Relaxed structures: P-3m1 Sb2Te(0001) on Fm-3m CeO2(111)

3 cells of Sb2Te(0001) on 4 of CeO2(111), with [01-10] along [10-1]; the film is strained by +2.6% and +2.6% in the plane and −3.8% along its normal. The learned potential PET-MAD placed the film on the substrate, for up to three pairs of terminations. DFT then relaxed up to 6 Å on each side of the interface, with the rest of the substrate held and the rest of the film rigid, and the same atoms of each slab alone.

The interface (24 Ce, 48 O, 18 Sb and 9 Te atoms), relaxed in r2SCAN+rVV10:
99
Lattice="7.6681 0 0 -3.8341 6.6408 0 0 0 48" pbc="T T F"
O 0.004 0.002 6.915
O 3.838 0.002 6.915
O -1.913 3.322 6.915
O 1.921 3.322 6.915
Ce 1.919 1.106 7.67
Ce 5.753 1.106 7.67
Ce 0.002 4.427 7.67
Ce 3.836 4.427 7.67
O 0.002 2.215 8.469
O 3.836 2.215 8.469
O -1.915 5.535 8.469
O 1.919 5.535 8.469
O 1.918 1.107 9.99
O 5.752 1.107 9.99
O 0.001 4.428 9.99
O 3.835 4.428 9.99
Ce -0.002 2.216 10.786
Ce 3.832 2.216 10.786
Ce -1.919 5.536 10.786
Ce 1.915 5.536 10.786
O 0 0 11.56
O 3.834 0 11.56
O -1.917 3.32 11.56
O 1.917 3.32 11.56
O 0 2.214 13.123
O 3.834 2.214 13.123
O -1.917 5.534 13.123
O 1.917 5.534 13.123
Ce 0 0 13.905
Ce 3.834 0 13.905
Ce -1.917 3.32 13.905
Ce 1.917 3.32 13.905
O 1.917 1.107 14.688
O 5.751 1.107 14.688
O 0 4.427 14.688
O 3.834 4.427 14.688
O 0 0 16.253
O 3.834 0 16.253
O -1.917 3.32 16.253
O 1.917 3.32 16.253
Ce 1.917 1.107 17.036
Ce 5.751 1.107 17.036
Ce 0 4.427 17.036
Ce 3.834 4.427 17.036
O 0 2.214 17.818
O 3.834 2.214 17.818
O -1.917 5.534 17.818
O 1.917 5.534 17.818
O 1.899 1.097 19.393
O 5.767 1.096 19.393
O -0.001 4.427 19.41
O 3.834 4.446 19.393
Ce 3.833 2.213 20.133
Ce 0 2.22 20.167
Ce -1.912 5.53 20.167
Ce 1.911 5.531 20.167
O 3.832 0.028 20.963
O 1.941 3.307 20.963
O 5.726 3.304 20.963
O 3.833 6.64 21.041
O 3.833 2.213 22.507
O 0.002 2.333 22.538
O -1.815 5.471 22.539
O 1.81 5.476 22.539
Ce 3.833 0.054 23.256
Ce 1.963 3.292 23.256
Ce 5.702 3.292 23.256
Ce 3.833 6.64 23.29
O 1.908 1.092 24.015
O 5.765 1.107 24.015
O 3.824 4.439 24.015
O -0.003 4.423 24.501
Sb 3.83 2.215 26.545
Sb -0.003 4.433 26.542
Sb 7.662 0.003 26.641
Sb 1.346 2.137 28.042
Sb 5.002 4.412 28.042
Sb 5.149 0.118 28.053
Sb 2.532 0.011 30.294
Sb 6.368 2.187 30.293
Sb 2.567 4.421 30.294
Sb 3.825 2.212 31.768
Sb -0.009 4.426 31.768
Sb 3.825 6.639 31.768
Te 5.107 0 34.19
Te 1.273 2.214 34.19
Te 5.107 4.428 34.19
Sb 2.55 0.001 35.821
Sb 6.384 2.215 35.821
Sb 2.55 4.428 35.821
Te 7.661 0.003 37.691
Te 3.827 2.217 37.691
Te -0.007 4.43 37.691
Sb 5.105 0.005 39.607
Sb 1.271 2.219 39.607
Sb 5.105 4.433 39.607
Te 2.547 0.002 41.228
Te 6.381 2.216 41.228
Te 2.547 4.43 41.228

The strained slab of P-3m1 Sb2Te(0001) alone (18 Sb and 9 Te atoms), relaxed in r2SCAN+rVV10:
27
Lattice="7.6681 0 0 -3.8341 6.6408 0 0 0 28" pbc="T T F"
Sb 3.82 2.213 6.628
Sb -0.013 4.426 6.63
Sb 3.821 6.64 6.629
Sb 1.264 2.212 8.114
Sb 5.099 4.425 8.114
Sb 1.264 6.639 8.114
Sb 6.374 2.212 10.393
Sb 2.539 4.425 10.394
Sb -1.294 6.638 10.394
Sb 3.818 2.212 11.865
Sb -0.016 4.426 11.865
Sb 3.818 6.639 11.865
Te 5.099 0 14.287
Te 1.265 2.214 14.287
Te 5.099 4.427 14.287
Sb 2.542 0.001 15.917
Sb 6.377 2.215 15.917
Sb 2.542 4.428 15.917
Te 7.654 0.003 17.788
Te 3.82 2.216 17.788
Te -0.014 4.43 17.788
Sb 5.097 0.005 19.703
Sb 1.263 2.219 19.703
Sb 5.097 4.432 19.703
Te 2.54 0.002 21.325
Te 6.374 2.216 21.325
Te 2.54 4.429 21.325

The strained slab of P-3m1 Sb2Te(0001) alone (18 Sb and 9 Te atoms), relaxed in r2SCAN+rVV10:
27
Lattice="7.6681 0 0 -3.8341 6.6408 0 0 0 28" pbc="T T F"
Te 6.226 2.148 6.683
Te 2.392 4.361 6.683
Te -1.442 6.575 6.683
Sb 3.673 2.149 8.304
Sb -0.161 4.363 8.304
Sb 3.673 6.576 8.304
Te 1.112 2.149 10.214
Te 4.946 4.363 10.214
Te 1.112 6.576 10.214
Sb 6.222 2.147 12.084
Sb 2.388 4.36 12.084
Sb -1.446 6.574 12.084
Te 3.668 2.148 13.715
Te -0.166 4.362 13.715
Te 3.668 6.576 13.715
Sb 1.112 2.147 16.137
Sb 4.946 4.361 16.137
Sb 1.112 6.574 16.137
Sb 6.22 2.144 17.594
Sb 2.386 4.358 17.594
Sb -1.448 6.571 17.594
Sb 3.671 2.157 19.855
Sb -0.163 4.371 19.855
Sb 3.671 6.584 19.855
Sb 1.115 2.153 21.317
Sb 4.949 4.367 21.317
Sb 1.115 6.58 21.317
